Relaxed structures: Pnma Sb2S3(100) on P-4m2 AlInP2(100) [zincblende (110)]

1 cell of Sb2S3(100) on 2 of AlInP2(100), with [010] along [010]; the film is strained by +4.2% and +1.4% in the plane and −1.9% along its normal. The learned potential PET-MAD placed the film on the substrate, for up to three pairs of terminations. DFT then relaxed up to 6 Å on each side of the interface, with the rest of the substrate held and the rest of the film rigid, and the same atoms of each slab alone.

The strained slab of Pnma Sb2S3(100) alone (24 S and 16 Sb atoms), relaxed in r2SCAN+rVV10:
40
Lattice="3.9996 0 0 0 11.3759 0 0 0 34.56" pbc="T T F"
S 3.692 6.372 6.612
Sb 1.69 4.727 7.25
S 1.691 9.197 7.4
S 3.685 2.871 8.287
Sb 3.689 8.084 8.524
Sb 1.694 0.583 9.146
S 1.691 5.566 9.528
S 3.694 10.69 10.16
Sb 3.645 3.824 10.54
S 1.686 2.068 11.155
S 3.707 7.836 12.195
Sb 1.711 9.55 12.816
S 1.706 5.043 13.116
S 3.711 11.307 13.873
Sb 3.706 6.265 14.164
Sb 1.713 2.26 14.786
S 1.708 8.581 15.068
S 3.714 3.458 15.846
Sb 3.712 10.347 16.132
S 1.709 0.68 16.753
S 3.708 6.374 17.8
Sb 1.7 4.664 18.432
S 1.71 9.164 18.721
S 3.705 2.902 19.479
Sb 3.71 7.946 19.77
Sb 1.702 0.581 20.398
S 1.708 5.628 20.688
S 3.7 10.756 21.456
Sb 3.702 3.859 21.735
S 1.706 2.147 22.372
S 3.701 7.765 23.398
Sb 1.698 9.506 24.033
S 1.706 5.005 24.41
S 3.707 11.233 25.041
Sb 3.706 6.294 25.412
Sb 1.704 2.416 26.057
S 1.705 8.518 26.273
S 3.703 3.494 27.197
Sb 3.706 10.403 27.319
S 1.705 0.66 27.949

The interface (10 Al, 10 In, 20 P, 24 S and 16 Sb atoms), relaxed in r2SCAN+rVV10:
80
Lattice="3.9996 0 0 0 11.3759 0 0 0 56" pbc="T T F"
P 3.997 1.447 7.025
P 3.997 7.135 7.025
Al 1.998 2.474 7.699
Al 1.998 8.162 7.699
In 0.002 0.021 9.15
In 0.002 5.709 9.15
P 2 4.163 9.317
P 2 9.851 9.317
P 0.001 1.526 11.236
P 0.001 7.214 11.236
Al 2.001 2.829 11.294
Al 2.001 8.517 11.294
In 0 0 13.266
P 2 4.138 13.266
In 0 5.688 13.266
P 2 9.826 13.266
P 0 1.55 15.265
Al 2 2.844 15.265
P 0 7.238 15.265
Al 2 8.532 15.265
In 0 0 17.265
P 2 4.138 17.265
In 0 5.688 17.265
P 2 9.826 17.265
P 0 1.55 19.265
Al 2 2.844 19.265
P 0 7.238 19.265
Al 2 8.532 19.265
P 1.999 4.169 21.232
In 3.999 11.328 21.226
In 3.999 5.726 21.307
P 1.999 9.77 21.3
P 3.998 1.58 23.182
Al 1.998 2.895 23.242
P 3.999 7.196 23.406
Al 1.999 8.496 23.352
In 0.001 11.133 24.844
In 3.998 5.308 25.149
P 1.998 3.851 25.347
P 2.001 9.768 25.39
S 3.984 6.567 27.586
Sb 1.979 8.343 28.197
S 1.988 3.779 28.656
S 3.969 10.076 29.173
Sb 3.974 4.983 29.667
Sb 1.998 1.116 30.147
S 1.986 7.386 30.526
S 3.999 2.312 31.223
Sb 3.859 9.122 31.467
S 1.973 10.893 32.08
S 0.032 5.232 33.198
Sb 2.035 3.518 33.819
S 2.03 8.026 34.119
S 0.036 1.761 34.876
Sb 0.031 6.804 35.167
Sb 2.037 10.808 35.789
S 2.032 4.488 36.071
S 0.039 9.61 36.849
Sb 0.037 2.721 37.135
S 2.033 1.012 37.755
S 0.032 6.695 38.803
Sb 2.024 8.404 39.434
S 2.034 3.904 39.724
S 0.03 10.166 40.482
Sb 0.035 5.122 40.773
Sb 2.026 1.111 41.4
S 2.032 7.441 41.691
S 0.025 2.312 42.459
Sb 0.027 9.209 42.738
S 2.03 10.922 43.375
S 0.026 5.304 44.401
Sb 2.023 3.563 45.036
S 2.031 8.063 45.413
S 0.032 1.836 46.043
Sb 0.031 6.774 46.415
Sb 2.028 10.652 47.06
S 2.029 4.55 47.276
S 0.028 9.575 48.199
Sb 0.031 2.666 48.322
S 2.029 1.032 48.952
